Relaxed structures: I4/mmm MoSi2(001) on I41md NbAs(001)

9 cells of MoSi2(001) on 8 of NbAs(001), with [010] along [1-10]; the film is strained by +1.8% and +1.8% in the plane and −0.3% along its normal. The learned potential PET-MAD placed the film on the substrate, for up to three pairs of terminations. DFT then relaxed up to 6 Å on each side of the interface, with the rest of the substrate held and the rest of the film rigid, and the same atoms of each slab alone.

The interface (32 As, 27 Mo, 32 Nb and 54 Si atoms), relaxed in r2SCAN+rVV10:
145
Lattice="6.9071 6.9071 0 -6.9071 6.9071 0 0 0 35.84" pbc="T T F"
As -1.729 5.173 7.055
As 1.724 5.173 7.055
As -5.183 8.627 7.055
As -1.729 8.627 7.055
As 1.724 8.627 7.055
As 5.178 8.627 7.055
As -1.729 12.08 7.055
As 1.724 12.08 7.055
Nb 0 3.447 7.979
Nb -3.453 6.901 7.979
Nb 0 6.901 7.979
Nb 3.454 6.901 7.979
Nb -3.453 10.354 7.979
Nb 0 10.354 7.979
Nb 3.454 10.354 7.979
Nb 0 13.808 7.979
As 0.001 1.72 9.978
As -3.453 5.173 9.978
As 0.001 5.173 9.978
As 3.454 5.173 9.978
As -3.453 8.627 9.978
As 0.001 8.627 9.978
As 3.454 8.627 9.978
As 0.001 12.08 9.978
Nb -1.725 3.448 10.951
Nb 1.728 3.448 10.951
Nb -5.179 6.902 10.951
Nb -1.725 6.902 10.951
Nb 1.728 6.902 10.951
Nb 5.182 6.902 10.951
Nb -1.725 10.355 10.951
Nb 1.728 10.355 10.951
As -3.445 3.45 12.92
As 0.002 3.45 12.89
As -3.445 6.876 12.905
As -0.002 6.934 12.906
As 3.462 6.931 12.905
As -3.444 10.357 12.894
As -0.007 10.357 12.923
As -0.002 13.78 12.906
Nb 1.733 5.225 13.811
Nb -5.175 8.583 13.81
Nb -1.708 5.195 13.871
Nb 5.169 5.196 13.889
Nb -1.738 8.612 13.889
Nb 1.73 8.635 13.905
Nb 5.199 8.613 13.871
Nb 1.73 12.08 13.905
As 1.771 3.451 15.64
As -1.688 3.451 15.809
As -1.727 10.358 15.83
As -5.173 6.866 15.872
As -1.715 6.886 15.88
As 1.734 6.944 15.873
As 5.193 6.923 15.88
As 1.712 10.358 15.857
Nb 0.139 1.836 16.709
Nb 0.138 5.066 16.71
Nb 3.35 5.098 16.74
Nb -3.558 8.712 16.74
Nb -3.393 5.122 16.817
Nb -0.047 8.647 16.844
Nb 3.516 8.687 16.818
Nb -0.046 12.07 16.842
Si 1.81 3.455 18.468
Si -0.651 0.946 18.789
Si -2.698 3.456 18.786
Si -5.082 5.802 18.754
Si 4.389 5.902 18.767
Si -0.649 5.968 18.788
Si -2.516 7.919 18.768
Si 1.826 8.017 18.756
Si -0.472 10.363 18.828
Mo -0.443 3.456 19.889
Mo 1.842 5.733 19.861
Mo -5.066 8.085 19.86
Mo -2.768 10.363 19.904
Mo -2.8 5.742 19.989
Mo -0.405 8.098 20.01
Mo 4.106 8.078 19.989
Mo 1.865 10.364 19.992
Mo -0.406 12.628 20.009
Si 1.85 3.456 21.134
Si -0.424 1.204 21.221
Si -2.737 3.457 21.249
Si -0.424 5.708 21.221
Si 4.109 5.72 21.219
Si -5.049 5.773 21.247
Si 1.858 8.047 21.248
Si -2.799 8.099 21.219
Si -0.456 10.364 21.272
Si -0.449 3.456 22.518
Si -2.75 5.766 22.547
Si 1.848 5.755 22.516
Si -5.059 8.064 22.516
Si 4.157 8.053 22.547
Si -2.755 10.363 22.519
Si 1.855 10.363 22.536
Si -0.455 8.054 22.559
Si -0.455 12.672 22.558
Mo -0.452 1.153 23.823
Mo -2.754 3.456 23.823
Mo 1.851 3.456 23.823
Mo -5.056 5.758 23.823
Mo -0.452 5.758 23.823
Mo 4.153 5.758 23.823
Mo -2.754 8.061 23.823
Mo 1.851 8.061 23.823
Mo -0.452 10.363 23.823
Si -0.451 3.456 25.09
Si -2.753 5.759 25.09
Si 1.851 5.759 25.09
Si -5.056 8.061 25.09
Si -0.451 8.061 25.09
Si 4.154 8.061 25.09
Si -2.753 10.363 25.09
Si 1.851 10.363 25.09
Si -0.451 12.666 25.09
Si -0.447 1.155 26.38
Si -2.749 3.457 26.38
Si 1.856 3.457 26.38
Si -5.051 5.759 26.38
Si -0.447 5.759 26.38
Si 4.158 5.76 26.38
Si -2.749 8.062 26.38
Si 1.856 8.062 26.38
Si -0.447 10.364 26.38
Mo -0.448 3.457 27.643
Mo -2.751 5.759 27.643
Mo 1.854 5.759 27.643
Mo -5.053 8.061 27.643
Mo -0.448 8.061 27.643
Mo 4.156 8.061 27.643
Mo -2.751 10.364 27.643
Mo 1.854 10.364 27.643
Mo -0.448 12.666 27.643
Si -0.446 1.153 28.854
Si -2.748 3.456 28.854
Si 1.857 3.456 28.854
Si -5.05 5.758 28.854
Si -0.446 5.758 28.854
Si 4.159 5.758 28.854
Si -2.748 8.06 28.854
Si 1.857 8.06 28.854
Si -0.446 10.363 28.854

The strained slab of I4/mmm MoSi2(001) alone (27 Mo and 54 Si atoms), relaxed in r2SCAN+rVV10:
81
Lattice="6.9071 6.9071 0 -6.9071 6.9071 0 0 0 24" pbc="T T F"
Si -0.427 1.157 6.98
Si -2.729 3.46 6.98
Si 1.875 3.46 6.98
Si -5.032 5.762 6.98
Si -0.427 5.762 6.98
Si 4.178 5.762 6.98
Si -2.729 8.064 6.98
Si 1.875 8.064 6.98
Si -0.427 10.367 6.98
Mo -0.427 3.46 8.142
Mo -2.729 5.762 8.142
Mo 1.875 5.762 8.142
Mo -5.032 8.064 8.142
Mo -0.427 8.064 8.142
Mo 4.178 8.065 8.142
Mo -2.73 10.367 8.142
Mo 1.875 10.367 8.142
Mo -0.427 12.669 8.142
Si -0.427 1.157 9.431
Si -2.729 3.46 9.431
Si 1.875 3.46 9.431
Si -5.032 5.762 9.431
Si -0.427 5.762 9.431
Si 4.178 5.762 9.431
Si -2.729 8.064 9.431
Si 1.875 8.065 9.431
Si -0.427 10.367 9.431
Si -0.427 3.46 10.712
Si -2.729 5.762 10.712
Si 1.876 5.762 10.712
Si -5.031 8.064 10.712
Si -0.427 8.064 10.712
Si 4.178 8.065 10.712
Si -2.729 10.367 10.712
Si 1.876 10.367 10.712
Si -0.427 12.669 10.712
Mo -0.426 1.157 12.005
Mo -2.729 3.46 12.005
Mo 1.876 3.46 12.005
Mo -5.031 5.762 12.005
Mo -0.426 5.762 12.005
Mo 4.178 5.762 12.005
Mo -2.729 8.064 12.005
Mo 1.876 8.064 12.005
Mo -0.426 10.367 12.005
Si -0.426 3.46 13.272
Si -2.728 5.762 13.272
Si 1.877 5.762 13.272
Si -5.03 8.065 13.272
Si -0.426 8.065 13.272
Si 4.179 8.065 13.272
Si -2.728 10.367 13.272
Si 1.877 10.367 13.272
Si -0.426 12.669 13.272
Si -0.421 1.159 14.561
Si -2.724 3.461 14.561
Si 1.881 3.461 14.561
Si -5.026 5.763 14.561
Si -0.421 5.763 14.561
Si 4.183 5.763 14.561
Si -2.724 8.066 14.561
Si 1.881 8.066 14.561
Si -0.421 10.368 14.561
Mo -0.423 3.46 15.825
Mo -2.726 5.763 15.825
Mo 1.879 5.763 15.825
Mo -5.028 8.065 15.825
Mo -0.423 8.065 15.825
Mo 4.181 8.065 15.825
Mo -2.726 10.368 15.825
Mo 1.879 10.368 15.825
Mo -0.423 12.67 15.825
Si -0.421 1.157 17.036
Si -2.723 3.459 17.036
Si 1.882 3.459 17.036
Si -5.025 5.762 17.036
Si -0.421 5.762 17.036
Si 4.184 5.762 17.036
Si -2.723 8.064 17.036
Si 1.882 8.064 17.036
Si -0.421 10.367 17.036
